Relaxed point defects in Sc4In2O9 (P-3c1)

Each is one defect in a periodic cell, named by the atoms that it adds and removes. Nearby atoms may have rearranged, and its site needn't be the most stable one. Unless it was free, the lattice is the bulk crystal's, which may come from another functional.

One interstitial C atom (CIn12O54Sc24), relaxed in r2SCAN with the lattice free:
91
Lattice="0 -0.1036 14.5309 8.1004 4.7697 -14.5644 0 9.2286 14.4639" pbc="T T T"
In 8.041 4.898 -12.603
O 6.125 4.535 -8.458
Sc 8.09 7.783 -7.013
O 6.981 6.281 -6.114
Sc 5.378 6.242 -4.565
Sc 8.083 10.901 -4.593
O 3.511 3.257 -3.666
O 6.425 4.69 -3.672
O 6.208 7.929 -3.695
Sc 5.378 3.139 -2.78
Sc 8.083 7.812 -2.819
In 8.066 4.7 -2.127
O 4.631 4.543 -1.258
O 7.232 6.462 -1.269
O 7.327 9.221 -1.289
Sc 2.668 1.603 -0.457
Sc 5.372 6.26 -0.378
Sc 8.09 10.93 -0.399
Sc 8.073 7.839 0.208
Sc 5.398 3.12 0.251
O 1.119 1.687 1.031
O 3.512 3.018 1.086
O 6.125 4.846 1.113
O 3.776 6.322 1.14
O 6.225 7.587 1.126
O 6.489 10.936 1.077
In 2.653 4.751 2.032
In 5.39 9.322 2.007
Sc 2.772 1.709 2.494
Sc 5.367 6.199 2.694
Sc 8.042 10.907 2.654
O 7.176 12.521 3.523
O 1.82 3.195 3.57
O 4.295 4.639 3.593
O 7.176 6.088 3.596
O 7.057 9.305 3.56
O 4.635 7.808 3.656
Sc 5.367 3.079 4.492
Sc 8.042 7.703 4.465
Sc 2.772 7.568 4.692
In 5.39 9.287 5.112
In 2.653 4.527 5.154
In 8.041 13.815 5.191
O 0.826 1.651 6.04
O 3.776 2.955 6.047
O 6.489 7.673 6.042
O 6.225 11.022 5.993
O 0.741 4.407 6.055
O 3.512 6.259 6.1
O 3.493 9.043 6.117
Sc 5.398 6.157 6.936
Sc 8.073 10.771 6.911
Sc 5.372 12.35 7.497
Sc 2.668 7.674 7.643
O 1.851 2.811 8.438
O 4.631 4.734 8.444
O 4.556 7.478 8.446
O 7.327 9.388 8.408
O 4.272 10.846 8.392
O 7.232 12.147 8.389
O 1.568 6.155 8.47
In 8.066 13.91 9.246
In 2.69 4.564 9.31
In 5.387 9.255 9.273
Sc 2.677 10.801 9.921
O 0.807 7.821 10.836
O 3.717 9.253 10.825
O 6.208 10.681 10.815
O 0.807 1.352 10.881
O 1.029 4.587 10.859
O 3.511 6.021 10.852
Sc 2.677 7.704 11.729
In 2.69 4.61 12.407
In 5.387 9.251 12.377
O 1.568 3.018 13.247
O 1.908 9.101 13.23
O 4.556 11.027 13.204
O 6.981 12.328 13.233
O 1.851 6.363 13.279
O 4.272 7.66 13.258
Sc 2.682 7.724 14.766
O 3.493 9.463 15.533
O 0.741 4.766 15.662
O 0.826 7.523 15.677
O 4.635 10.698 17.994
O 1.82 5.978 18.147
C 1.417 9.201 18.09
O 2.665 9.201 18.09
O 1.119 7.487 20.686
Sc 2.682 10.678 21.414
O 1.908 9.301 22.951
